Relaxed crystal structures

Na3MgHP2O8 (P-1), relaxed in r2SCAN:
{"group": "P-1", "cell": {"a": 5.148, "b": 5.196, "c": 6.806, "alpha": 90.44, "beta": 91.76, "gamma": 117.18}, "sites": [["Na", "1a", 0, 0, 0], ["Na", "2i", 0.3375, 0.7029, 0.7128], ["Mg", "1b", 0, 0, 0.5], ["H", "1c", 0, 0.5, 0], ["P", "2i", 0.3384, 0.6452, 0.2567], ["O", "2i", 0.2117, 0.3179, 0.2886], ["O", "2i", 0.2141, 0.7827, 0.4004], ["O", "2i", 0.2416, 0.6863, 0.0427], ["O", "2i", 0.327, 0.2071, 0.7274]]}

KBePO4 (P31c), relaxed in r2SCAN:
{"group": "P31c", "cell": {"a": 4.891, "c": 8.306}, "sites": [["K", "2a", 0, 0, 0], ["Be", "2b", "1/3", "2/3", 0.1803], ["P", "2b", "1/3", "2/3", 0.7987], ["O", "2b", "1/3", "2/3", 0.983], ["O", "6c", 0.0119, 0.4017, 0.7394]]}

KB2PO6 (P21), relaxed in r2SCAN:
{"group": "P2_1", "cell": {"a": 5.962, "b": 7.833, "c": 4.583, "beta": 99.9}, "sites": [["K", "2a", 0.2548, 0.03, 0.5733], ["P", "2a", 0.7755, 0.1832, 0.0329], ["B", "2a", 0.6193, 0.887, 0.247], ["B", "2a", 0.8145, 0.8658, 0.8044], ["O", "2a", -0.0281, 0.267, 0.2519], ["O", "2a", 0.6439, 0.8455, 0.5511], ["O", "2a", 0.6406, 0.333, 0.8748], ["O", "2a", 0.6188, 0.0788, 0.201], ["O", "2a", 0.7632, 0.8063, 0.078], ["O", "2a", 0.8781, 0.0576, 0.8324]]}

KB2PO6 (P21), relaxed in r2SCAN:
{"group": "P2_1", "cell": {"a": 6.255, "b": 7.239, "c": 4.872, "beta": 104.52}, "sites": [["K", "2a", 0.1978, 0.03, 0.5215], ["B", "2a", 0.7989, 0.231, 0.0355], ["P", "2a", 0.5999, 0.9367, 0.2227], ["B", "2a", 0.8227, 0.9133, 0.8119], ["O", "2a", 0.9905, 0.3111, 0.2168], ["O", "2a", 0.6407, 0.8691, 0.5306], ["O", "2a", 0.6477, 0.4037, 0.9086], ["O", "2a", 0.662, 0.1414, 0.217], ["O", "2a", 0.7411, 0.8307, 0.0561], ["O", "2a", 0.8387, 0.1084, 0.8305]]}

KB2PO6 (P21), relaxed in r2SCAN:
{"group": "P2_1", "cell": {"a": 6.179, "b": 7.414, "c": 4.815, "beta": 103.46}, "sites": [["K", "2a", 0.2504, 0.03, 0.5496], ["B", "2a", 0.7513, 0.2244, 0.0327], ["B", "2a", 0.5887, 0.933, 0.2007], ["P", "2a", 0.8165, 0.9026, 0.7949], ["O", "2a", 0.9764, 0.2989, 0.2381], ["O", "2a", 0.64, 0.8671, 0.5171], ["O", "2a", 0.6401, 0.3831, 0.9082], ["O", "2a", 0.6354, 0.1193, 0.193], ["O", "2a", 0.7423, 0.8279, 0.0567], ["O", "2a", 0.8492, 0.108, 0.829]]}

KB2PO6 (P21), relaxed in r2SCAN:
{"group": "P2_1", "cell": {"a": 7.388, "b": 4.606, "c": 8.147, "beta": 115.67}, "sites": [["K", "2a", 0.7253, 0.711, 0.4355], ["P", "2a", 0.8795, 1.065, 0.1604], ["B", "2a", 0.7793, 0.3072, 0.8271], ["B", "2a", 0.6754, 0.803, 0.8507], ["O", "2a", 0.8313, 0.1902, 0.3041], ["O", "2a", 0.078, 0.8869, 0.2514], ["O", "2a", 0.9014, 0.2872, 0.0277], ["O", "2a", 0.7134, 0.8447, 0.0338], ["O", "2a", 0.6835, 0.0326, 0.7492], ["O", "2a", 0.6287, 0.5334, 0.7779]]}

NaB2PO6 (P21), relaxed in r2SCAN:
{"group": "P2_1", "cell": {"a": 6.11, "b": 4.554, "c": 7.308, "beta": 107.29}, "sites": [["Na", "2a", 0.7133, 0.711, 0.4598], ["P", "2a", 0.8067, 1.0719, 0.1383], ["B", "2a", 0.7818, 0.2882, 0.7948], ["B", "2a", 0.5867, 0.791, 0.8057], ["O", "2a", 0.6948, 0.2712, 0.2565], ["O", "2a", 0.0052, 0.9005, 0.2806], ["O", "2a", 0.891, 0.2669, 0.0031], ["O", "2a", 0.6433, 0.8404, 0.0153], ["O", "2a", 0.6775, 0.0167, 0.7113], ["O", "2a", 0.6218, 0.5126, 0.7375]]}

KLiP2O6 (P21), relaxed in r2SCAN:
{"group": "P2_1", "cell": {"a": 6.723, "b": 9.301, "c": 4.624, "beta": 99.83}, "sites": [["K", "2a", 0.2302, 0.03, 0.6313], ["Li", "2a", 0.7893, 0.1654, 0.0438], ["P", "2a", 0.5519, 0.8969, 0.2241], ["P", "2a", 0.8133, 0.8549, 0.7984], ["O", "2a", 0.0469, 0.2392, 0.2607], ["O", "2a", 0.6071, 0.8438, 0.5589], ["O", "2a", 0.6531, 0.3389, 0.8863], ["O", "2a", 0.5823, 0.0539, 0.1957], ["O", "2a", 0.7216, 0.8087, 0.0855], ["O", "2a", 0.8845, 0.0062, 0.8235]]}

KHBPO5 (P1), relaxed in r2SCAN:
{"group": "P1", "cell": {"a": 4.349, "b": 4.554, "c": 5.788, "alpha": 81.06, "beta": 95.22, "gamma": 116.85}, "sites": [["K", "1a", 0, 0, 0.5], ["P", "1a", 0.2865, 0.6395, 0.0585], ["B", "1a", 0.6067, 0.3198, 0.887], ["O", "1a", 0.4753, 0.5706, -0.1271], ["O", "1a", 0.3114, -0.0097, -0.0278], ["O", "1a", 0.8965, 0.3867, 0.058], ["O", "1a", 0.4257, 0.6097, 0.3018], ["O", "1a", 0.7117, 0.3242, 0.6588], ["H", "1a", 0.6004, 0.4109, 0.5322]]}

KHBPO5 (Cc), relaxed in r2SCAN:
{"group": "Cc", "cell": {"a": 8.113, "b": 4.374, "c": 12.306, "beta": 103.67}, "sites": [["K", "4a", 0, 0.7203, 0.25], ["P", "4a", 0.7202, 0.2461, 0.0288], ["B", "4a", 0.8665, 0.7475, 0.9483], ["O", "4a", 0.7446, 0.4882, 0.9412], ["O", "4a", 0.0399, 0.6095, 0.9843], ["O", "4a", 0.8462, -0.0258, 0.0332], ["O", "4a", 0.7474, 0.377, 0.144], ["O", "4a", 0.837, 0.8936, 0.8422], ["H", "4a", 0.8152, 0.7638, 0.7758]]}

KHBPO5 (Cc), relaxed in r2SCAN:
{"group": "Cc", "cell": {"a": 7.73, "b": 4.6, "c": 12.422, "beta": 92.44}, "sites": [["K", "4a", 0, 0.2325, 0.25], ["P", "4a", 0.2559, 0.2022, 0.04], ["B", "4a", 0.4131, 0.7115, 0.9607], ["O", "4a", 0.3505, 0.4019, 0.9607], ["O", "4a", 0.266, 0.8898, 0.9936], ["O", "4a", 0.5577, 0.7644, 0.0388], ["O", "4a", 0.3222, 0.2332, 0.1547], ["O", "4a", 0.4698, 0.7769, 0.8553], ["H", "4a", 0.3811, 0.2361, 0.298]]}
